Relaxed structures from a DFT study of interstitial H near the interface of pseudomorphic Al0.25Ga0.75N on GaN(0001)

They can include metastable forms and reference structures, such as a clean host or a free molecule. Learned potentials proposed many of the starting structures, and made any amorphous part.

A periodic cell (Al20Ga140HN160, charge +1), relaxed in r2SCAN:
321
Lattice="12.7344 0 0 0 11.0283 0 0 0 25.7721" pbc="T T T"
N 3.182 1.837 0.671
N 6.365 1.839 0.715
N 9.549 1.837 0.671
N 12.732 1.839 0.715
N 1.586 4.592 0.71
N 4.775 4.593 0.714
N 7.956 4.593 0.714
N 11.144 4.592 0.71
N 3.181 7.352 0.714
N 6.365 7.351 0.669
N 9.549 7.352 0.714
N 12.732 7.351 0.669
N 1.591 10.107 0.718
N 4.772 10.108 0.715
N 7.959 10.108 0.715
N 11.139 10.107 0.718
Ga 1.596 0.921 1.347
Ga 4.769 0.921 1.346
Ga 7.961 0.921 1.346
Ga 11.134 0.921 1.347
Ga 3.181 3.67 1.345
Ga 9.549 3.67 1.345
Ga 1.584 6.434 1.344
Ga 4.779 6.435 1.344
Ga 7.951 6.435 1.344
Ga 11.146 6.434 1.344
Ga 6.365 9.183 1.345
Ga 12.732 9.182 1.348
Ga 6.365 3.675 1.356
Ga 12.732 3.676 1.358
Ga 3.183 9.188 1.358
Ga 9.547 9.188 1.358
N 1.591 0.92 3.297
N 4.771 0.92 3.297
N 7.959 0.92 3.297
N 11.139 0.92 3.297
N 3.181 3.674 3.296
N 6.365 3.676 3.303
N 9.549 3.674 3.296
N 12.732 3.676 3.304
N 1.588 6.433 3.295
N 4.775 6.434 3.296
N 7.955 6.434 3.296
N 11.142 6.433 3.295
N 3.181 9.19 3.304
N 6.365 9.188 3.296
N 9.549 9.19 3.304
N 12.732 9.188 3.298
Ga 3.182 1.838 3.94
Ga 6.365 1.837 3.936
Ga 9.549 1.838 3.94
Ga 12.732 1.837 3.937
Ga 1.591 4.595 3.937
Ga 4.772 4.596 3.936
Ga 7.958 4.596 3.936
Ga 11.14 4.595 3.937
Ga 3.181 7.351 3.936
Ga 6.365 7.352 3.939
Ga 9.549 7.351 3.936
Ga 12.732 7.351 3.94
Ga 1.589 10.109 3.937
Ga 4.774 10.11 3.937
Ga 7.956 10.11 3.937
Ga 11.141 10.109 3.937
N 3.181 1.839 5.891
N 6.365 1.838 5.889
N 9.549 1.839 5.891
N 12.732 1.839 5.89
N 1.59 4.596 5.89
N 4.773 4.596 5.889
N 7.957 4.596 5.889
N 11.14 4.596 5.89
N 3.181 7.352 5.889
N 6.365 7.353 5.891
N 9.549 7.352 5.889
N 12.732 7.353 5.892
N 1.589 10.111 5.89
N 4.774 10.11 5.889
N 7.957 10.11 5.889
N 11.141 10.111 5.89
Ga 1.589 0.92 6.527
Ga 4.774 0.92 6.526
Ga 7.957 0.92 6.526
Ga 11.141 0.92 6.527
Ga 3.181 3.677 6.526
Ga 6.365 3.677 6.525
Ga 9.549 3.677 6.526
Ga 12.732 3.677 6.527
Ga 1.59 6.434 6.526
Ga 4.773 6.434 6.525
Ga 7.957 6.434 6.525
Ga 11.14 6.434 6.526
Ga 3.181 9.191 6.526
Ga 6.365 9.191 6.525
Ga 9.549 9.191 6.526
Ga 12.732 9.191 6.526
N 1.589 0.921 8.482
N 4.773 0.921 8.48
N 7.957 0.921 8.48
N 11.141 0.921 8.482
N 3.181 3.678 8.481
N 6.365 3.678 8.482
N 9.549 3.678 8.481
N 12.732 3.678 8.484
N 1.59 6.434 8.481
N 4.773 6.435 8.479
N 7.957 6.435 8.479
N 11.14 6.434 8.481
N 3.181 9.192 8.483
N 6.365 9.192 8.479
N 9.549 9.192 8.483
N 12.732 9.192 8.481
Ga 3.181 1.84 9.113
Ga 6.365 1.839 9.114
Ga 9.549 1.84 9.113
Ga 12.732 1.839 9.117
Ga 1.591 4.597 9.116
Ga 4.772 4.597 9.114
Ga 7.958 4.597 9.114
Ga 11.139 4.597 9.116
Ga 3.182 7.353 9.114
Ga 6.365 7.354 9.111
Ga 9.548 7.353 9.114
Ga 12.732 7.354 9.111
Ga 1.589 10.112 9.115
Ga 4.775 10.112 9.114
Ga 7.955 10.112 9.114
Ga 11.141 10.112 9.115
N 3.181 1.84 11.069
N 6.365 1.838 11.072
N 9.549 1.84 11.069
N 12.732 1.838 11.077
N 1.592 4.598 11.075
N 4.771 4.598 11.072
N 7.959 4.598 11.072
N 11.139 4.599 11.075
N 3.182 7.352 11.072
N 6.365 7.355 11.065
N 9.548 7.352 11.072
N 12.732 7.355 11.067
N 1.588 10.114 11.074
N 4.776 10.114 11.072
N 7.954 10.114 11.072
N 11.143 10.114 11.074
Ga 1.591 0.923 11.708
Ga 4.772 0.923 11.705
Ga 7.958 0.923 11.705
Ga 11.139 0.923 11.708
Ga 3.182 3.677 11.706
Ga 6.365 3.678 11.694
Ga 9.548 3.677 11.706
Ga 12.732 3.679 11.698
Ga 1.589 6.438 11.704
Ga 4.776 6.436 11.703
Ga 7.954 6.436 11.703
Ga 11.142 6.438 11.704
Ga 3.183 9.193 11.692
Ga 6.365 9.191 11.704
Ga 9.547 9.193 11.692
Ga 12.732 9.191 11.703
N 6.365 3.679 13.645
N 3.183 9.194 13.644
N 9.546 9.194 13.644
N 1.62 0.941 13.677
N 4.742 0.941 13.67
N 7.988 0.942 13.67
N 11.111 0.94 13.677
N 3.182 3.643 13.671
N 9.548 3.643 13.671
N 12.732 3.68 13.654
N 1.56 6.456 13.668
N 4.806 6.453 13.666
N 7.924 6.453 13.666
N 11.171 6.456 13.668
N 6.365 9.158 13.667
N 12.732 9.158 13.668
Al 3.184 1.842 14.268
Ga 6.365 1.842 14.279
Al 9.547 1.842 14.268
Ga 12.732 1.842 14.279
Ga 1.594 4.603 14.274
Ga 4.775 4.599 14.278
Ga 7.955 4.599 14.278
Ga 11.136 4.603 14.274
Ga 3.186 7.356 14.272
Al 6.365 7.356 14.265
Ga 9.544 7.356 14.272
Al 12.732 7.356 14.263
Ga 1.591 10.108 14.274
Ga 4.776 10.114 14.276
Ga 7.954 10.114 14.276
Ga 11.139 10.108 14.274
N 3.18 1.842 16.171
N 9.55 1.842 16.171
N 6.365 1.877 16.24
N 1.561 4.588 16.24
N 4.804 4.579 16.239
N 7.926 4.579 16.239
N 11.169 4.588 16.24
N 3.188 7.392 16.232
N 6.365 7.356 16.163
N 9.542 7.392 16.232
N 12.732 7.358 16.163
N 1.623 10.089 16.239
N 4.746 10.098 16.237
N 7.984 10.098 16.237
N 11.107 10.089 16.239
N 12.732 1.879 16.262
Ga 1.602 0.917 16.818
Ga 4.771 0.925 16.841
Ga 7.959 0.926 16.841
Ga 11.129 0.917 16.818
Ga 3.184 3.676 16.836
Al 6.365 3.678 16.834
Ga 9.546 3.676 16.836
Al 12.732 3.691 16.795
Ga 4.783 6.439 16.837
Ga 7.947 6.438 16.837
Ga 1.591 6.454 16.828
Ga 11.139 6.454 16.828
Al 3.193 9.191 16.824
Ga 6.365 9.187 16.839
Al 9.537 9.191 16.824
Ga 12.732 9.186 16.833
N 6.365 3.674 18.729
N 12.732 3.914 18.698
N 3.214 9.185 18.72
N 9.515 9.184 18.72
N 1.654 0.89 18.793
N 4.738 0.946 18.802
N 7.992 0.946 18.802
N 11.076 0.89 18.793
N 3.177 3.644 18.801
N 9.553 3.644 18.801
N 4.813 6.448 18.798
N 7.917 6.448 18.798
N 1.576 6.509 18.791
N 11.154 6.509 18.791
N 6.365 9.155 18.8
N 12.732 9.162 18.801
Al 3.191 1.847 19.416
Ga 6.365 1.849 19.408
Al 9.54 1.847 19.416
H -0.001 3.175 19.389
Ga 4.792 4.593 19.407
Ga 7.939 4.592 19.407
Ga 1.665 4.693 19.415
Ga 11.065 4.693 19.415
Ga 3.213 7.37 19.409
Al 6.365 7.354 19.405
Ga 9.517 7.369 19.409
Al 12.732 7.364 19.406
Ga 1.643 10.03 19.41
Ga 11.087 10.029 19.41
Ga 4.782 10.116 19.41
Ga 7.948 10.117 19.41
Ga 12.732 1.341 19.53
N 3.181 1.839 21.299
N 9.549 1.838 21.299
N 6.365 7.352 21.294
N 12.732 7.352 21.293
N 12.732 1.846 21.36
N 6.365 1.877 21.364
N 1.558 4.577 21.354
N 4.806 4.575 21.363
N 7.924 4.575 21.363
N 11.172 4.577 21.355
N 3.185 7.389 21.365
N 9.546 7.389 21.365
N 1.626 10.084 21.365
N 4.741 10.091 21.366
N 7.989 10.092 21.366
N 11.104 10.084 21.365
Ga 1.633 0.907 22.008
Ga 4.774 0.922 21.979
Ga 7.956 0.922 21.979
Ga 11.098 0.907 22.008
Ga 3.187 3.67 21.979
Al 6.365 3.676 21.977
Ga 9.543 3.67 21.979
Al 12.732 3.681 21.967
Ga 1.584 6.444 21.981
Ga 4.784 6.436 21.977
Ga 7.946 6.435 21.977
Ga 11.146 6.444 21.981
Al 3.191 9.184 21.983
Ga 6.365 9.181 21.977
Al 9.539 9.184 21.983
Ga 12.732 9.177 21.983
N 12.732 3.667 23.85
N 1.626 0.935 23.939
N 4.738 0.938 23.929
N 7.992 0.938 23.929
N 11.104 0.935 23.939
N 3.18 3.634 23.928
N 9.549 3.634 23.928
N 6.365 3.675 23.865
N 1.554 6.451 23.928
N 4.808 6.452 23.928
N 7.922 6.452 23.928
N 11.176 6.451 23.928
N 6.365 9.149 23.929
N 12.732 9.149 23.93
N 3.182 9.188 23.869
N 9.548 9.188 23.869
Ga 6.365 1.843 24.54
Ga 12.732 1.841 24.545
Ga 1.586 4.59 24.536
Ga 4.779 4.593 24.539
Ga 7.952 4.592 24.539
Ga 11.144 4.59 24.536
Al 12.732 7.349 24.549
Ga 3.184 7.354 24.541
Al 6.365 7.351 24.547
Ga 9.547 7.354 24.541
Ga 1.595 10.099 24.548
Ga 4.771 10.106 24.541
Ga 7.959 10.106 24.541
Ga 11.135 10.098 24.548
Al 3.187 1.839 24.553
Al 9.543 1.839 24.553

A periodic cell (Al20Ga140HN160, net moment 1 μB), relaxed in r2SCAN:
321
Lattice="12.7344 0 0 0 11.0283 0 0 0 25.7721" pbc="T T T"
N 3.179 1.842 0.667
N 6.362 1.844 0.715
N 9.546 1.84 0.675
N 12.73 1.845 0.714
N 1.583 4.597 0.712
N 4.77 4.598 0.713
N 7.95 4.599 0.721
N 11.139 4.598 0.719
N 3.178 7.357 0.713
N 6.361 7.356 0.669
N 9.544 7.36 0.723
N 12.732 7.357 0.676
N 1.589 10.113 0.714
N 4.769 10.112 0.713
N 7.955 10.112 0.715
N 11.137 10.112 0.717
Ga 1.593 0.926 1.343
Ga 4.765 0.925 1.343
Ga 7.958 0.925 1.347
Ga 11.134 0.925 1.347
Ga 3.178 3.673 1.343
Ga 9.544 3.673 1.347
Ga 1.584 6.439 1.346
Ga 4.775 6.439 1.343
Ga 7.946 6.441 1.349
Ga 11.143 6.441 1.347
Ga 6.362 9.188 1.344
Ga 12.731 9.19 1.348
Ga 6.359 3.679 1.358
Ga 12.73 3.679 1.358
Ga 3.18 9.193 1.355
Ga 9.546 9.197 1.36
N 1.591 0.923 3.295
N 4.771 0.922 3.294
N 7.958 0.922 3.297
N 11.139 0.923 3.297
N 3.181 3.676 3.294
N 6.364 3.678 3.304
N 9.548 3.676 3.298
N 12.732 3.678 3.304
N 1.588 6.436 3.296
N 4.775 6.436 3.295
N 7.954 6.437 3.299
N 11.142 6.437 3.298
N 3.181 9.192 3.302
N 6.365 9.19 3.295
N 9.549 9.194 3.306
N 12.732 9.191 3.298
Ga 3.182 1.84 3.938
Ga 6.364 1.839 3.936
Ga 9.549 1.84 3.94
Ga 12.733 1.839 3.936
Ga 1.591 4.597 3.936
Ga 4.772 4.598 3.935
Ga 7.957 4.598 3.937
Ga 11.139 4.598 3.937
Ga 3.182 7.353 3.935
Ga 6.364 7.355 3.94
Ga 9.548 7.354 3.937
Ga 12.733 7.354 3.939
Ga 1.59 10.112 3.935
Ga 4.774 10.112 3.934
Ga 7.955 10.112 3.937
Ga 11.142 10.112 3.937
N 0 1.839 5.889
N 3.184 1.839 5.889
N 6.367 1.839 5.888
N 9.551 1.839 5.891
N 1.592 4.596 5.888
N 4.775 4.596 5.888
N 7.959 4.596 5.889
N 11.142 4.596 5.889
N 0 7.353 5.89
N 3.184 7.353 5.887
N 6.367 7.354 5.89
N 9.551 7.353 5.889
N 1.592 10.111 5.887
N 4.776 10.11 5.887
N 7.959 10.111 5.889
N 11.143 10.111 5.889
Ga 1.592 0.92 6.524
Ga 4.777 0.919 6.523
Ga 7.959 0.92 6.525
Ga 11.143 0.92 6.526
Ga 0 3.677 6.525
Ga 3.184 3.677 6.524
Ga 6.368 3.677 6.525
Ga 9.551 3.678 6.526
Ga 1.593 6.434 6.525
Ga 4.776 6.434 6.524
Ga 7.959 6.434 6.526
Ga 11.142 6.434 6.526
Ga 0 9.191 6.524
Ga 3.184 9.191 6.523
Ga 6.367 9.192 6.525
Ga 9.551 9.191 6.526
N 1.595 0.918 8.478
N 4.78 0.918 8.477
N 7.962 0.918 8.479
N 11.145 0.918 8.48
N 0.003 3.676 8.482
N 3.187 3.676 8.478
N 6.371 3.676 8.481
N 9.554 3.676 8.48
N 1.595 6.433 8.479
N 4.779 6.433 8.477
N 7.962 6.433 8.48
N 11.144 6.432 8.48
N 0.002 9.19 8.477
N 3.187 9.19 8.479
N 6.37 9.19 8.479
N 9.553 9.189 8.482
Ga 0.003 1.836 9.113
Ga 3.188 1.837 9.107
Ga 6.371 1.836 9.113
Ga 9.553 1.838 9.111
Ga 1.597 4.595 9.112
Ga 4.779 4.596 9.111
Ga 7.963 4.596 9.115
Ga 11.144 4.595 9.114
Ga 0.002 7.352 9.11
Ga 3.188 7.351 9.111
Ga 6.37 7.352 9.111
Ga 9.553 7.35 9.115
Ga 1.594 10.108 9.11
Ga 4.78 10.109 9.113
Ga 7.961 10.11 9.114
Ga 11.146 10.108 9.112
N 0.006 1.832 11.072
N 3.192 1.835 11.06
N 6.373 1.834 11.071
N 9.554 1.838 11.065
N 1.601 4.595 11.071
N 4.782 4.596 11.068
N 7.968 4.596 11.073
N 11.146 4.595 11.074
N 3.19 7.348 11.068
N 9.555 7.348 11.073
N 0.003 7.351 11.064
N 6.373 7.351 11.066
N 1.595 10.105 11.067
N 4.784 10.109 11.069
N 7.962 10.11 11.072
N 11.149 10.107 11.069
Ga 1.604 0.914 11.695
Ga 4.781 0.917 11.703
Ga 7.966 0.919 11.706
Ga 11.143 0.916 11.698
Ga 0.006 3.674 11.691
Ga 3.194 3.67 11.696
Ga 6.374 3.674 11.694
Ga 9.556 3.673 11.706
Ga 1.596 6.436 11.698
Ga 4.783 6.433 11.703
Ga 7.962 6.433 11.706
Ga 11.149 6.433 11.705
Ga 0.004 9.186 11.703
Ga 3.19 9.188 11.691
Ga 6.372 9.187 11.705
Ga 9.555 9.188 11.695
N 0.012 3.67 13.648
N 6.378 3.674 13.645
N 3.193 9.186 13.641
N 9.555 9.187 13.646
N 1.64 0.926 13.656
N 4.755 0.933 13.666
N 7.999 0.937 13.67
N 11.112 0.93 13.661
N 3.2 3.634 13.657
N 9.56 3.639 13.674
N 4.814 6.449 13.667
N 7.933 6.449 13.671
N 11.179 6.448 13.673
N 1.568 6.455 13.66
N 0.005 9.151 13.667
N 6.374 9.152 13.669
Ga 0.012 1.814 14.245
Ga 1.617 4.599 14.247
Al 3.195 1.833 14.26
Ga 6.375 1.836 14.279
Al 9.558 1.836 14.268
Ga 4.786 4.593 14.275
Ga 7.965 4.595 14.28
Ga 11.152 4.592 14.272
Al 0.006 7.35 14.265
Ga 3.193 7.351 14.276
Al 6.372 7.352 14.268
Ga 9.554 7.351 14.279
Ga 1.602 10.1 14.273
Ga 4.782 10.107 14.278
Ga 7.964 10.109 14.279
Ga 11.148 10.104 14.276
N 0.019 1.836 16.198
N 3.194 1.834 16.159
N 9.563 1.843 16.172
N 6.376 1.873 16.24
N 1.599 4.584 16.205
N 4.818 4.576 16.236
N 7.94 4.578 16.247
N 0.002 7.347 16.167
N 3.189 7.382 16.237
N 6.371 7.353 16.166
N 9.556 7.386 16.245
N 1.632 10.075 16.234
N 4.749 10.089 16.24
N 7.994 10.095 16.24
N 11.117 10.089 16.239
N 11.206 4.564 16.254
Al 0.069 3.64 16.704
Ga 1.617 0.901 16.826
Ga 4.779 0.918 16.839
Ga 7.972 0.926 16.841
Ga 11.149 0.919 16.831
Ga 3.202 3.664 16.831
Al 6.373 3.673 16.831
Ga 9.564 3.675 16.829
Ga 1.592 6.435 16.83
Ga 4.786 6.434 16.838
Ga 7.953 6.44 16.84
Ga 11.154 6.433 16.826
Ga 0.005 9.181 16.838
Al 3.193 9.182 16.834
Ga 6.371 9.185 16.841
Al 9.553 9.196 16.829
N 0.15 3.526 18.616
N 6.346 3.673 18.726
H 11.875 3.659 18.671
N 3.193 9.173 18.728
N 9.541 9.227 18.725
N 1.663 0.893 18.79
N 4.75 0.937 18.8
N 11.12 0.95 18.799
N 8.001 0.96 18.803
N 3.166 3.635 18.796
N 9.54 3.661 18.814
N 1.541 6.449 18.796
N 4.803 6.448 18.8
N 7.917 6.462 18.806
N 11.147 6.511 18.803
N -0.001 9.155 18.802
N 6.369 9.158 18.802
Ga 0.054 1.73 19.423
Al 3.193 1.831 19.403
Ga 6.365 1.845 19.411
Al 9.558 1.842 19.421
Ga 1.601 4.614 19.416
Ga 4.763 4.592 19.407
Ga 7.883 4.603 19.414
Al 0.001 7.369 19.417
Ga 3.183 7.353 19.407
Al 6.352 7.362 19.408
Ga 9.499 7.436 19.414
Ga 1.616 10.077 19.408
Ga 4.768 10.106 19.407
Ga 7.952 10.131 19.409
Ga 11.136 10.111 19.409
Ga 10.797 4.853 19.601
N 3.178 1.841 21.291
N 9.547 1.847 21.304
N 6.357 7.357 21.296
N 12.725 7.359 21.302
N 6.361 1.882 21.367
N 12.732 1.878 21.36
N 1.537 4.579 21.356
N 4.794 4.579 21.364
N 7.912 4.582 21.37
N 11.141 4.605 21.424
N 3.173 7.39 21.364
N 9.54 7.404 21.371
N 1.622 10.092 21.366
N 4.735 10.093 21.365
N 7.984 10.099 21.366
N 11.104 10.097 21.366
Ga 1.604 0.922 21.982
Ga 4.763 0.924 21.975
Ga 7.955 0.927 21.98
Ga 11.13 0.926 21.983
Ga 3.173 3.668 21.974
Al 6.348 3.679 21.981
Ga 9.507 3.653 22.023
Al 12.726 3.676 21.973
Ga 1.577 6.443 21.981
Ga 4.773 6.44 21.976
Ga 7.937 6.447 21.985
Ga 11.145 6.493 22.031
Al 3.18 9.191 21.977
Ga 6.359 9.188 21.976
Al 9.54 9.208 21.983
Ga 12.732 9.196 21.98
N 1.621 0.944 23.93
N 4.734 0.944 23.927
N 7.988 0.945 23.931
N 11.101 0.945 23.932
N 3.172 3.64 23.925
N 6.358 3.681 23.867
N 12.721 3.681 23.858
N 1.548 6.457 23.93
N 4.803 6.457 23.928
N 7.917 6.459 23.934
N 3.178 9.193 23.865
N 6.361 9.154 23.928
N 9.544 9.198 23.869
N 12.729 9.156 23.931
N 9.537 3.639 23.953
N 11.169 6.467 23.958
Al 3.178 1.843 24.546
Ga 6.359 1.847 24.54
Ga 12.729 1.847 24.54
Ga 1.578 4.596 24.538
Ga 4.768 4.597 24.538
Ga 11.139 4.598 24.548
Ga 3.178 7.361 24.538
Al 6.358 7.358 24.547
Ga 1.593 10.111 24.54
Ga 4.765 10.111 24.537
Ga 7.954 10.113 24.541
Ga 11.134 10.112 24.543
Al 9.543 1.837 24.558
Ga 7.938 4.601 24.551
Al 0 7.363 24.56
Ga 9.536 7.369 24.554

A periodic cell (Al20Ga140HN160, net moment 1 μB), relaxed in r2SCAN:
321
Lattice="12.7344 0 0 0 11.0283 0 0 0 25.7721" pbc="T T T"
N 3.181 1.838 0.67
N 6.364 1.84 0.713
N 9.547 1.838 0.671
N 12.732 1.84 0.716
N 1.586 4.593 0.715
N 4.773 4.593 0.712
N 7.953 4.594 0.715
N 11.141 4.594 0.716
N 3.18 7.353 0.712
N 6.363 7.352 0.666
N 9.546 7.354 0.716
N 12.732 7.352 0.671
N 1.591 10.107 0.717
N 4.77 10.107 0.713
N 7.957 10.108 0.713
N 11.138 10.107 0.717
Ga 1.595 0.921 1.345
Ga 4.768 0.921 1.343
Ga 7.96 0.921 1.344
Ga 11.134 0.921 1.346
Ga 3.181 3.67 1.345
Ga 9.546 3.67 1.345
Ga 1.584 6.436 1.345
Ga 4.777 6.435 1.342
Ga 7.949 6.436 1.344
Ga 11.144 6.437 1.345
Ga 6.364 9.183 1.342
Ga 12.731 9.184 1.347
Ga 6.363 3.675 1.355
Ga 12.731 3.676 1.358
Ga 3.182 9.189 1.355
Ga 9.546 9.191 1.357
N 1.592 0.92 3.296
N 4.772 0.92 3.295
N 7.959 0.92 3.295
N 11.139 0.92 3.296
N 3.181 3.674 3.296
N 6.365 3.676 3.302
N 9.548 3.674 3.296
N 12.732 3.676 3.304
N 1.588 6.434 3.296
N 4.775 6.434 3.294
N 7.955 6.434 3.295
N 11.142 6.434 3.296
N 3.182 9.19 3.302
N 6.365 9.188 3.294
N 9.548 9.191 3.304
N 12.732 9.188 3.297
Ga 3.182 1.838 3.938
Ga 6.365 1.837 3.935
Ga 9.548 1.838 3.939
Ga 12.732 1.837 3.936
Ga 1.591 4.596 3.936
Ga 4.773 4.596 3.935
Ga 7.957 4.596 3.935
Ga 11.139 4.596 3.936
Ga 3.182 7.351 3.935
Ga 6.365 7.353 3.938
Ga 9.548 7.352 3.935
Ga 12.732 7.352 3.939
Ga 1.589 10.11 3.935
Ga 4.775 10.11 3.934
Ga 7.956 10.11 3.935
Ga 11.141 10.11 3.936
N -0.001 1.839 5.889
N 3.183 1.839 5.89
N 6.366 1.839 5.887
N 9.55 1.839 5.89
N 1.591 4.596 5.889
N 4.774 4.596 5.888
N 7.958 4.596 5.888
N 11.141 4.596 5.889
N -0.001 7.353 5.89
N 3.182 7.353 5.888
N 6.366 7.353 5.889
N 9.549 7.353 5.888
N 1.591 10.11 5.888
N 4.775 10.11 5.887
N 7.957 10.11 5.888
N 11.141 10.11 5.888
Ga 1.59 0.92 6.525
Ga 4.775 0.919 6.524
Ga 7.957 0.919 6.524
Ga 11.142 0.92 6.525
Ga 3.183 3.677 6.525
Ga 6.366 3.677 6.524
Ga 9.549 3.677 6.525
Ga 12.733 3.677 6.525
Ga 1.591 6.434 6.525
Ga 4.774 6.434 6.524
Ga 7.958 6.434 6.524
Ga 11.141 6.434 6.525
Ga -0.001 9.192 6.524
Ga 3.183 9.191 6.524
Ga 6.366 9.191 6.524
Ga 9.549 9.191 6.524
N 1.592 0.92 8.479
N 4.776 0.92 8.478
N 7.959 0.92 8.479
N 11.143 0.92 8.479
N 0 3.678 8.482
N 3.184 3.678 8.479
N 6.367 3.677 8.481
N 9.551 3.678 8.479
N 1.592 6.434 8.479
N 4.776 6.435 8.478
N 7.959 6.434 8.478
N 11.142 6.434 8.479
N 0 9.192 8.478
N 3.184 9.192 8.48
N 6.367 9.192 8.479
N 9.55 9.192 8.481
Ga 0 1.838 9.114
Ga 3.185 1.839 9.11
Ga 6.368 1.838 9.114
Ga 9.55 1.839 9.111
Ga 1.593 4.597 9.113
Ga 4.775 4.598 9.112
Ga 7.96 4.598 9.113
Ga 11.141 4.597 9.114
Ga 0 7.354 9.109
Ga 3.185 7.353 9.112
Ga 6.367 7.354 9.111
Ga 9.55 7.353 9.113
Ga 1.591 10.111 9.112
Ga 4.777 10.111 9.113
Ga 7.958 10.112 9.114
Ga 11.143 10.111 9.113
N 0.001 1.837 11.073
N 3.186 1.839 11.065
N 6.369 1.837 11.072
N 9.551 1.84 11.066
N 1.596 4.599 11.073
N 4.776 4.599 11.07
N 7.962 4.599 11.071
N 11.141 4.599 11.073
N 0 7.356 11.064
N 3.186 7.352 11.07
N 6.368 7.354 11.066
N 9.55 7.353 11.071
N 1.591 10.112 11.07
N 4.779 10.113 11.071
N 7.957 10.113 11.072
N 11.145 10.112 11.071
Ga 1.597 0.92 11.701
Ga 4.776 0.921 11.704
Ga 7.961 0.922 11.706
Ga 11.14 0.921 11.702
Ga 0.001 3.678 11.692
Ga 3.188 3.675 11.7
Ga 6.369 3.678 11.694
Ga 9.549 3.675 11.702
Ga 1.591 6.44 11.699
Ga 4.779 6.436 11.704
Ga 7.957 6.437 11.705
Ga 11.144 6.439 11.701
Ga 0.001 9.191 11.703
Ga 3.186 9.193 11.693
Ga 6.368 9.19 11.706
Ga 9.55 9.193 11.694
N 6.37 3.678 13.645
N 3.187 9.193 13.644
N 9.551 9.194 13.646
N 1.629 0.936 13.665
N 4.748 0.938 13.669
N 7.993 0.94 13.671
N 11.111 0.938 13.668
N 3.191 3.64 13.665
N 9.55 3.642 13.668
N 0.003 3.68 13.651
N 1.563 6.459 13.665
N 4.809 6.453 13.669
N 7.929 6.454 13.67
N 11.174 6.459 13.666
N 0.001 9.158 13.668
N 6.369 9.157 13.67
Ga 0.004 1.831 14.261
Al 3.189 1.838 14.263
Ga 6.37 1.84 14.28
Al 9.552 1.841 14.268
Ga 1.606 4.604 14.253
Ga 4.781 4.598 14.276
Ga 7.958 4.599 14.278
Ga 11.136 4.604 14.261
Al 0 7.357 14.263
Ga 3.188 7.357 14.276
Al 6.368 7.355 14.268
Ga 9.549 7.357 14.278
Ga 1.595 10.109 14.276
Ga 4.778 10.111 14.279
Ga 7.96 10.113 14.28
Ga 11.143 10.11 14.277
N 3.188 1.838 16.163
N 9.557 1.844 16.17
N 0.009 1.875 16.229
N 6.371 1.876 16.241
N 1.585 4.592 16.225
N 4.811 4.578 16.24
N 7.929 4.581 16.242
N 11.176 4.587 16.228
N 0 7.356 16.163
N 3.186 7.39 16.24
N 6.367 7.355 16.165
N 9.549 7.393 16.241
N 1.625 10.092 16.24
N 4.746 10.093 16.241
N 7.99 10.096 16.241
N 11.114 10.094 16.242
Al 0.029 3.696 16.712
Ga 1.605 0.92 16.83
Ga 4.776 0.921 16.84
Ga 7.967 0.926 16.842
Ga 11.142 0.92 16.832
Ga 3.195 3.666 16.826
Al 6.369 3.676 16.835
Ga 9.547 3.678 16.832
Ga 1.588 6.449 16.826
Ga 4.783 6.438 16.838
Ga 7.951 6.442 16.841
Ga 11.145 6.447 16.831
Ga 0.002 9.187 16.839
Al 3.188 9.191 16.834
Ga 6.368 9.186 16.841
Al 9.548 9.196 16.835
H 11.745 3.099 18.408
N 12.608 3.607 18.666
N 6.359 3.672 18.73
N 3.187 9.177 18.729
N 9.545 9.203 18.729
N 1.65 0.914 18.798
N 4.747 0.936 18.801
N 7.998 0.945 18.803
N 11.125 0.948 18.808
N 3.159 3.627 18.793
N 9.561 3.649 18.808
N 1.537 6.435 18.794
N 4.802 6.446 18.8
N 7.921 6.454 18.802
N 11.163 6.487 18.798
N 0.001 9.155 18.802
N 6.367 9.152 18.802
Al 3.195 1.825 19.411
Ga 6.369 1.842 19.41
Al 9.548 1.839 19.419
Ga 1.652 4.629 19.435
Ga 4.783 4.59 19.407
Ga 7.936 4.595 19.409
Ga 3.187 7.356 19.408
Al 6.361 7.353 19.407
Ga 9.526 7.385 19.411
Al 12.726 7.364 19.412
Ga 1.61 10.079 19.412
Ga 4.772 10.102 19.409
Ga 7.958 10.113 19.41
Ga 11.13 10.098 19.41
Ga 0.055 1.712 19.484
Ga 11.057 4.705 19.481
N 3.181 1.833 21.296
N 9.55 1.84 21.302
N 6.36 7.35 21.294
N 12.727 7.353 21.297
N 0.004 1.866 21.392
N 6.364 1.875 21.366
N 1.538 4.565 21.351
N 4.797 4.571 21.362
N 7.919 4.575 21.365
N 11.166 4.587 21.391
N 3.173 7.382 21.362
N 9.544 7.393 21.367
N 1.623 10.086 21.368
N 4.737 10.086 21.365
N 7.987 10.091 21.366
N 11.105 10.09 21.366
Ga 1.614 0.91 22
Ga 4.771 0.917 21.977
Ga 7.959 0.921 21.979
Ga 11.122 0.915 21.992
Ga 3.183 3.657 21.981
Al 6.36 3.673 21.976
Ga 9.532 3.664 21.991
Al 12.722 3.671 21.986
Ga 1.574 6.442 21.981
Ga 4.777 6.434 21.975
Ga 7.944 6.438 21.977
Ga 11.141 6.458 21.999
Al 3.182 9.184 21.977
Ga 6.363 9.18 21.975
Al 9.543 9.193 21.979
Ga 12.73 9.185 21.98
N 1.626 0.935 23.94
N 4.737 0.938 23.928
N 7.991 0.939 23.93
N 11.104 0.938 23.936
N 3.176 3.634 23.927
N 9.545 3.635 23.935
N 6.361 3.675 23.864
N 12.728 3.674 23.867
N 1.551 6.449 23.927
N 4.805 6.451 23.926
N 7.919 6.453 23.929
N 11.172 6.456 23.94
N 6.364 9.149 23.927
N 12.731 9.149 23.931
N 3.18 9.186 23.865
N 9.547 9.191 23.866
Ga 6.363 1.842 24.538
Ga 12.731 1.84 24.544
Ga 1.583 4.59 24.543
Ga 4.775 4.592 24.537
Ga 7.947 4.594 24.541
Ga 11.141 4.593 24.544
Ga 3.181 7.354 24.538
Al 6.362 7.352 24.544
Ga 9.542 7.359 24.543
Ga 1.594 10.101 24.544
Ga 4.768 10.104 24.537
Ga 7.958 10.107 24.538
Ga 11.134 10.104 24.543
Al 3.183 1.836 24.551
Al 9.545 1.837 24.552
Al 12.731 7.353 24.552
